Relaxed structures from a DFT study of Sn on Si's site at the perfect screw dislocation in Si (Fd-3m)

They can include metastable forms and reference structures, such as a clean host or a free molecule. Learned potentials proposed many of the starting structures, and made any amorphous part.

The defect in the dipole's cell (Si575Sn), relaxed in r2SCAN:
576
Lattice="20.3435 -18.8596 1.9249 19.8426 18.8596 -1.9245 0 0 15.3992" pbc="T T T"
Si 28.89 9.816 -0.952
Si 13.285 8.962 -0.693
Si 26.654 9.078 -0.73
Si 13.28 6.607 -0.627
Si 15.504 9.771 -0.553
Si 24.411 13.011 -0.572
Si 17.763 5.876 -0.46
Si 24.437 5.928 -0.526
Si 19.973 9.04 -0.492
Si 22.194 9.846 -0.532
Si 15.503 12.13 -0.522
Si 22.188 12.204 -0.483
Si 19.98 6.684 -0.448
Si 17.721 12.934 -0.445
Si 17.79 3.522 -0.319
Si 17.701 15.289 -0.315
Si 19.913 16.105 -0.292
Si 13.569 -0.454 0.048
Si 15.734 0.362 -0.029
Si 39.066 0.386 0.007
Si 19.854 18.457 -0.047
Si 5.598 0.441 0.08
Si 24.644 -3.504 0.396
Si 13.504 -2.813 0.359
Si 28.665 0.632 0.406
Si 5.487 2.785 0.357
Si 34.548 3.498 0.394
Si 26.865 -2.693 0.538
Si 32.335 2.695 0.531
Si 11.319 -3.703 0.644
Si 7.719 3.507 0.607
Si 11.307 -6.021 0.719
Si 7.711 5.881 0.702
Si 29.142 -6.679 0.838
Si 30.012 6.675 0.853
Si 30.022 9.033 0.925
Si 9.055 -6.686 1.046
Si 9.926 6.648 1.049
Si 9.926 9.011 0.97
Si 31.366 -5.93 1.192
Si 27.754 6.033 1.19
Si 12.165 9.745 1.194
Si 25.544 9.854 1.243
Si 31.359 -3.564 1.289
Si 12.204 2.676 1.349
Si 27.738 3.721 1.277
Si 14.411 5.841 1.344
Si 25.544 12.217 1.303
Si 6.764 -2.665 1.379
Si 16.632 6.644 1.439
Si 23.321 6.71 1.409
Si 16.626 9 1.388
Si 23.317 9.067 1.376
Si 18.846 9.806 1.433
Si 14.382 12.909 1.392
Si 4.545 -3.486 1.5
Si 33.584 -2.804 1.526
Si 25.56 2.799 1.541
Si 14.425 3.484 1.491
Si 21.103 5.904 1.485
Si 18.839 12.162 1.474
Si 21.056 12.968 1.465
Si 10.286 -0.551 1.602
Si 18.913 2.735 1.639
Si 21.124 3.548 1.618
Si 21.03 15.322 1.604
Si 33.516 -0.458 1.834
Si 23.309 -0.382 1.93
Si 2.2 0.417 1.905
Si 12.405 0.352 1.882
Si 18.985 0.385 1.903
Si 25.465 0.438 1.858
Si 35.728 0.361 1.922
Si 16.78 -0.433 1.953
Si 6.679 -0.34 2.026
Si 19.161 -16.121 2.18
Si 21.371 -15.305 2.201
Si 21.276 -3.54 2.209
Si 16.832 -2.785 2.185
Si 21.349 -12.95 2.332
Si 19.089 -6.699 2.338
Si 21.306 -5.893 2.349
Si 14.62 -3.59 2.29
Si 23.485 -2.723 2.255
Si 35.664 2.707 2.268
Si 4.363 3.575 2.283
Si 16.892 -12.21 2.373
Si 23.567 -12.148 2.407
Si 16.88 -9.855 2.424
Si 23.566 -9.79 2.439
Si 19.1 -9.053 2.381
Si 14.632 -5.944 2.42
Si 14.671 -13.006 2.467
Si 25.789 -6.628 2.512
Si 10.155 -2.774 2.511
Si 12.414 -9.089 2.625
Si 25.786 -8.984 2.576
Si 12.417 -6.741 2.631
Si 28.036 -3.492 2.581
Si 31.157 3.498 2.571
Si 28.026 -5.862 2.699
Si 8.814 2.866 2.654
Si 31.152 5.859 2.704
Si 8.712 0.56 2.93
Si 28.766 0.599 2.872
Si 28.891 9.833 2.905
Si 7.934 -5.866 3.037
Si 11.06 5.845 3.042
Si 32.515 -6.768 3.111
Si 28.903 2.904 3.114
Si 7.947 -3.498 3.155
Si 30.244 -2.769 3.214
Si 11.062 3.48 3.182
Si 13.287 6.625 3.23
Si 26.651 6.738 3.171
Si 13.283 8.984 3.165
Si 26.657 9.09 3.154
Si 24.433 5.938 3.335
Si 15.506 9.777 3.298
Si 22.191 9.839 3.315
Si 15.501 12.134 3.328
Si 24.408 13.001 3.267
Si 34.713 -3.593 3.444
Si 17.756 5.868 3.388
Si 19.976 6.677 3.399
Si 19.97 9.034 3.356
Si 22.187 12.197 3.364
Si 17.719 12.939 3.407
Si 3.396 -2.717 3.482
Si 15.564 2.695 3.474
Si 17.779 3.512 3.526
Si 24.446 3.583 3.462
Si 17.697 15.295 3.538
Si 36.926 -2.785 3.551
Si 22.237 2.77 3.567
Si 19.908 16.107 3.563
Si 26.739 -0.334 3.731
Si 3.246 -0.377 3.819
Si 36.894 -0.431 3.791
Si 15.605 0.354 3.829
Si 22.27 0.42 3.839
Si 39.096 0.386 3.838
Si 19.845 18.457 3.829
Si 13.38 -0.461 3.93
Si 20.087 -0.402 3.862
Si 5.41 0.436 3.897
Si 32.5 0.362 3.858
Si 22.497 -16.093 4.1
Si 18.038 -15.343 4.14
Si 17.95 -3.57 4.126
Si 20.159 -2.754 4.104
Si 30.379 -0.545 4.129
Si 24.633 -3.486 4.242
Si 13.49 -2.805 4.208
Si 5.475 2.795 4.208
Si 18.011 -12.986 4.278
Si 24.689 -12.931 4.334
Si 20.23 -12.179 4.268
Si 20.222 -9.822 4.308
Si 22.444 -9.017 4.349
Si 15.755 -6.726 4.333
Si 22.438 -6.658 4.298
Si 17.973 -5.924 4.257
Si 34.524 3.49 4.254
Si 13.542 -12.236 4.439
Si 15.759 -9.082 4.366
Si 24.66 -5.849 4.393
Si 26.852 -2.664 4.36
Si 32.302 2.685 4.398
Si 26.911 -12.151 4.505
Si 13.54 -9.884 4.504
Si 26.912 -9.795 4.517
Si 11.259 -3.526 4.458
Si 7.659 3.684 4.493
Si 11.266 -5.9 4.556
Si 7.671 6.003 4.567
Si 29.148 -6.686 4.688
Si 30.016 6.66 4.695
Si 29.141 -9.045 4.762
Si 9.931 9.022 4.818
Si 30.018 9.021 4.77
Si 9.05 -6.665 4.905
Si 9.923 6.664 4.893
Si 31.401 -6.023 5.011
Si 27.794 5.91 5.046
Si 31.412 -3.701 5.08
Si 27.798 3.542 5.145
Si 12.162 9.768 5.062
Si 25.526 9.883 5.097
Si 6.773 -2.696 5.199
Si 12.215 2.646 5.227
Si 14.412 5.824 5.193
Si 16.628 8.998 5.238
Si 23.31 9.071 5.229
Si 25.528 12.234 5.159
Si 14.384 12.91 5.248
Si 4.551 -3.502 5.338
Si 14.435 3.464 5.346
Si 21.093 5.909 5.336
Si 16.632 6.639 5.29
Si 23.31 6.714 5.263
Si 18.849 9.805 5.281
Si 18.844 12.162 5.321
Si 21.064 12.972 5.313
Si 33.598 -2.811 5.374
Si 25.571 2.794 5.387
Si 21.041 15.328 5.45
Si 8.693 0.531 5.45
Si 18.904 2.737 5.487
Si 21.113 3.554 5.468
Si 33.663 -0.452 5.69
Si 6.574 -0.372 5.731
Si 18.96 0.385 5.735
Si 25.658 0.447 5.666
Si 16.773 -0.436 5.76
Si 23.442 -0.372 5.764
Si 2.205 0.415 5.805
Si 35.831 0.362 5.766
Si 12.301 0.321 5.877
Si 19.171 -16.124 6.026
Si 21.381 -15.313 6.048
Si 16.823 -2.786 6.027
Si 14.614 -3.595 6.135
Si 21.285 -3.531 6.063
Si 23.5 -2.715 6.113
Si 35.678 2.702 6.108
Si 4.361 3.574 6.139
Si 21.356 -12.957 6.181
Si 16.885 -12.211 6.227
Si 19.1 -9.051 6.233
Si 19.092 -6.695 6.192
Si 21.312 -5.887 6.2
Si 14.663 -13.013 6.327
Si 23.574 -12.154 6.257
Si 16.879 -9.854 6.277
Si 23.567 -9.798 6.288
Si 14.631 -5.949 6.262
Si 12.407 -9.087 6.447
Si 25.793 -9.016 6.419
Si 12.408 -6.731 6.434
Si 25.786 -6.654 6.355
Si 28.006 -3.503 6.4
Si 8.823 2.753 6.359
Si 31.123 3.485 6.44
Si 28.011 -5.87 6.54
Si 10.164 -2.883 6.505
Si 31.134 5.854 6.559
Si 30.36 -0.579 6.651
Si 28.889 9.819 6.749
Si 10.267 -0.578 6.781
Si 7.917 -5.86 6.897
Si 30.256 -2.888 6.92
Si 11.043 5.843 6.884
Si 32.508 -6.738 6.993
Si 7.917 -3.496 7.034
Si 11.03 3.476 7.004
Si 26.646 6.74 6.971
Si 13.288 8.956 7.003
Si 26.652 9.086 6.975
Si 28.908 2.775 7.074
Si 13.282 6.603 7.071
Si 15.504 9.771 7.147
Si 24.41 13.013 7.13
Si 17.762 5.876 7.241
Si 24.434 5.932 7.176
Si 19.972 9.041 7.21
Si 22.193 9.847 7.169
Si 15.504 12.129 7.178
Si 22.188 12.205 7.219
Si 34.714 -3.595 7.297
Si 3.416 -2.72 7.325
Si 15.581 2.703 7.334
Si 24.446 3.577 7.307
Si 19.98 6.685 7.254
Si 17.723 12.932 7.254
Si 36.923 -2.785 7.408
Si 22.234 2.769 7.408
Si 17.79 3.522 7.382
Si 17.702 15.287 7.385
Si 19.913 16.104 7.408
Si 32.395 0.323 7.562
Si 22.278 0.416 7.641
Si 13.568 -0.454 7.75
Si 3.379 -0.376 7.678
Si 20.074 -0.403 7.688
Si 26.646 -0.372 7.696
Si 36.886 -0.434 7.673
Si 15.732 0.362 7.674
Si 39.073 0.386 7.703
Si 19.859 18.456 7.65
Si 5.601 0.441 7.779
Si 28.761 0.546 7.942
Si 22.493 -16.091 7.961
Si 18.045 -15.339 7.984
Si 17.941 -3.566 7.973
Si 20.152 -2.754 7.951
Si 18.015 -12.985 8.124
Si 20.233 -12.18 8.112
Si 22.437 -6.664 8.147
Si 17.965 -5.922 8.106
Si 24.64 -3.506 8.093
Si 13.504 -2.812 8.06
Si 5.489 2.785 8.056
Si 34.525 3.469 8.09
Si 24.691 -12.931 8.193
Si 20.224 -9.824 8.156
Si 15.752 -9.082 8.216
Si 22.444 -9.02 8.197
Si 15.746 -6.725 8.184
Si 24.659 -5.864 8.239
Si 26.86 -2.696 8.229
Si 32.305 2.648 8.215
Si 13.525 -12.229 8.291
Si 11.319 -3.702 8.344
Si 7.72 3.507 8.306
Si 26.906 -12.131 8.403
Si 13.523 -9.865 8.351
Si 26.909 -9.781 8.394
Si 11.306 -6.02 8.42
Si 7.711 5.881 8.401
Si 29.145 -6.676 8.532
Si 29.145 -9.039 8.613
Si 30.013 6.672 8.551
Si 30.021 9.031 8.624
Si 9.054 -6.683 8.747
Si 9.926 6.649 8.747
Si 9.926 9.012 8.666
Si 31.366 -5.922 8.869
Si 31.365 -3.554 8.949
Si 27.76 6.011 8.877
Si 12.165 9.745 8.883
Si 25.543 9.856 8.947
Si 12.204 2.677 9.049
Si 27.75 3.692 8.953
Si 14.41 5.842 9.045
Si 25.543 12.219 9.005
Si 6.764 -2.664 9.079
Si 16.631 6.645 9.14
Si 23.321 6.711 9.111
Si 16.625 9.001 9.089
Si 23.316 9.068 9.077
Si 18.845 9.807 9.134
Si 14.379 12.911 9.09
Si 4.544 -3.484 9.202
Si 33.589 -2.806 9.222
Si 25.565 2.796 9.234
Si 14.425 3.485 9.193
Si 21.102 5.905 9.186
Si 18.837 12.162 9.175
Si 21.055 12.969 9.167
Si 10.285 -0.55 9.302
Si 18.914 2.736 9.341
Si 21.125 3.549 9.321
Si 21.029 15.322 9.305
Si 33.504 -0.458 9.492
Si 25.497 0.434 9.542
Si 23.332 -0.382 9.62
Si 2.204 0.416 9.603
Si 12.404 0.353 9.583
Si 18.985 0.385 9.607
Si 35.721 0.359 9.598
Si 16.779 -0.433 9.656
Si 6.678 -0.339 9.727
Si 19.161 -16.122 9.879
Si 21.372 -15.306 9.901
Si 21.278 -3.541 9.908
Si 16.831 -2.786 9.886
Si 21.349 -12.951 10.032
Si 19.087 -6.702 10.037
Si 21.305 -5.895 10.047
Si 14.619 -3.59 9.99
Si 23.489 -2.725 9.955
Si 35.658 2.702 9.964
Si 4.364 3.574 9.982
Si 16.881 -12.221 10.073
Si 23.567 -12.149 10.106
Si 16.875 -9.863 10.124
Si 23.565 -9.792 10.138
Si 19.096 -9.058 10.08
Si 14.632 -5.945 10.12
Si 14.657 -13.027 10.165
Si 25.788 -6.632 10.209
Si 10.154 -2.773 10.212
Si 12.414 -9.091 10.324
Si 25.785 -8.987 10.275
Si 12.417 -6.742 10.331
Si 28.036 -3.505 10.268
Si 31.154 3.483 10.261
Si 28.025 -5.871 10.395
Si 28.785 0.572 10.433
Si 8.814 2.867 10.354
Si 31.151 5.848 10.4
Si 8.712 0.561 10.631
Si 28.892 9.829 10.604
Si 7.934 -5.865 10.739
Si 11.059 5.848 10.741
Si 32.515 -6.768 10.793
Si 28.908 2.866 10.788
Si 26.661 9.077 10.849
Si 7.946 -3.497 10.856
Si 30.256 -2.808 10.878
Si 11.062 3.482 10.882
Si 13.284 6.631 10.929
Si 26.66 6.72 10.863
Si 13.279 8.992 10.863
Si 24.438 5.934 11.032
Si 15.504 9.78 10.998
Si 22.19 9.84 11.016
Si 15.496 12.136 11.028
Si 24.407 13.002 10.968
Si 34.709 -3.59 11.147
Si 17.756 5.869 11.088
Si 19.975 6.678 11.1
Si 19.969 9.034 11.057
Si 22.186 12.197 11.065
Si 17.715 12.941 11.107
Si 36.924 -2.787 11.249
Si 3.395 -2.717 11.183
Si 15.564 2.696 11.174
Si 17.779 3.512 11.227
Si 24.454 3.579 11.158
Si 17.693 15.297 11.239
Si 22.244 2.768 11.266
Si 19.905 16.108 11.263
Si 26.778 -0.344 11.408
Si 3.244 -0.377 11.52
Si 36.891 -0.433 11.474
Si 15.604 0.354 11.53
Si 22.289 0.417 11.533
Si 32.525 0.361 11.527
Si 39.093 0.384 11.529
Si 19.836 18.458 11.528
Si 30.404 -0.562 11.638
Si 13.38 -0.461 11.63
Si 20.1 -0.403 11.559
Si 5.409 0.436 11.598
Si 22.497 -16.094 11.799
Si 18.033 -15.346 11.838
Si 17.952 -3.571 11.826
Si 20.163 -2.755 11.804
Si 24.64 -3.49 11.939
Si 13.49 -2.805 11.908
Si 5.474 2.795 11.908
Si 18.007 -12.989 11.976
Si 24.688 -12.933 12.033
Si 20.227 -12.181 11.966
Si 20.22 -9.824 12.007
Si 22.442 -9.019 12.048
Si 15.755 -6.728 12.032
Si 22.436 -6.66 11.996
Si 17.973 -5.926 11.956
Si 34.519 3.484 11.953
Si 13.539 -12.243 12.137
Si 15.757 -9.085 12.065
Si 24.659 -5.854 12.09
Si 26.863 -2.675 12.054
Si 32.296 2.677 12.093
Si 26.911 -12.153 12.204
Si 13.539 -9.89 12.202
Si 26.91 -9.799 12.216
Si 11.258 -3.527 12.158
Si 7.659 3.684 12.193
Si 11.266 -5.902 12.256
Si 7.67 6.003 12.267
Si 29.146 -6.69 12.387
Si 30.019 6.651 12.393
Si 29.14 -9.048 12.461
Si 9.929 9.024 12.519
Si 30.019 9.015 12.468
Si 9.05 -6.667 12.604
Si 9.923 6.666 12.593
Si 31.407 -6.041 12.696
Si 27.803 5.887 12.739
Si 31.418 -3.727 12.763
Si 27.808 3.513 12.84
Si 12.16 9.773 12.764
Si 25.529 9.876 12.792
Si 6.773 -2.696 12.9
Si 12.214 2.647 12.926
Si 14.41 5.829 12.892
Si 16.626 8.999 12.937
Si 23.312 9.068 12.927
Si 25.53 12.229 12.857
Si 14.381 12.913 12.949
Si 4.551 -3.502 13.039
Si 14.433 3.467 13.045
Si 21.096 5.907 13.034
Si 16.631 6.64 12.99
Si 23.314 6.711 12.961
Si 18.848 9.806 12.981
Si 18.842 12.163 13.021
Si 21.062 12.972 13.013
Si 33.592 -2.806 13.078
Si 25.578 2.788 13.085
Si 21.039 15.329 13.149
Si 8.692 0.531 13.151
Si 18.907 2.736 13.185
Si 21.118 3.552 13.165
Si 6.573 -0.372 13.432
Si 33.679 -0.439 13.382
Si 18.966 0.384 13.43
Si 25.691 0.443 13.354
Si 16.777 -0.436 13.457
Si 23.465 -0.374 13.459
Si 2.199 0.415 13.505
Si 35.846 0.364 13.453
Si 12.301 0.322 13.576
Si 19.168 -16.126 13.723
Si 21.379 -15.316 13.745
Si 16.825 -2.786 13.725
Si 14.615 -3.596 13.834
Si 21.291 -3.53 13.762
Si 23.508 -2.716 13.811
Si 35.681 2.705 13.807
Si 4.359 3.573 13.839
Si 21.353 -12.961 13.879
Si 16.883 -12.213 13.926
Si 19.099 -9.051 13.933
Si 19.093 -6.695 13.891
Si 21.313 -5.887 13.899
Si 14.661 -13.017 14.026
Si 23.57 -12.16 13.956
Si 16.878 -9.856 13.976
Si 23.56 -9.807 13.987
Si 14.631 -5.95 13.96
Si 12.407 -9.09 14.146
Si 25.784 -9.031 14.119
Si 12.408 -6.733 14.132
Si 25.77 -6.674 14.054
Si 27.98 -3.547 14.106
Si 8.823 2.753 14.06
Si 27.99 -5.902 14.242
Si 10.164 -2.884 14.204
Si 31.12 3.476 14.15
Sn 30.319 -0.559 14.314
Si 31.133 5.848 14.261
Si 10.267 -0.578 14.48
Si 7.918 -5.862 14.596
Si 30.239 -3.057 14.632
Si 11.043 5.844 14.584
Si 32.503 -6.732 14.697
Si 7.917 -3.497 14.734
Si 11.03 3.476 14.704
Si 26.651 6.73 14.665
Si 28.894 2.802 14.812
Si 34.708 -3.592 14.999
Si 3.414 -2.719 15.025
Si 15.581 2.703 15.032
Si 24.45 3.573 15.005
Si 36.919 -2.783 15.11
Si 22.237 2.767 15.106
Si 22.286 0.414 15.334
Si 32.519 0.395 15.305
Si 3.374 -0.376 15.378
Si 20.079 -0.403 15.383
Si 26.621 -0.367 15.424
Si 36.876 -0.433 15.377
Si 20.155 -2.754 15.648
Si 22.49 -16.092 15.66
Si 18.047 -15.337 15.682
Si 17.943 -3.565 15.671
Si 18.016 -12.983 15.823
Si 20.234 -12.179 15.811
Si 22.436 -6.663 15.848
Si 17.966 -5.921 15.805
Si 24.69 -12.932 15.893
Si 20.224 -9.823 15.855
Si 15.752 -9.082 15.916
Si 22.444 -9.02 15.897
Si 15.746 -6.725 15.883
Si 24.658 -5.864 15.939
Si 13.525 -12.231 15.991
Si 26.905 -12.133 16.103
Si 13.523 -9.866 16.05
Si 26.907 -9.783 16.095
Si 29.143 -9.041 16.316
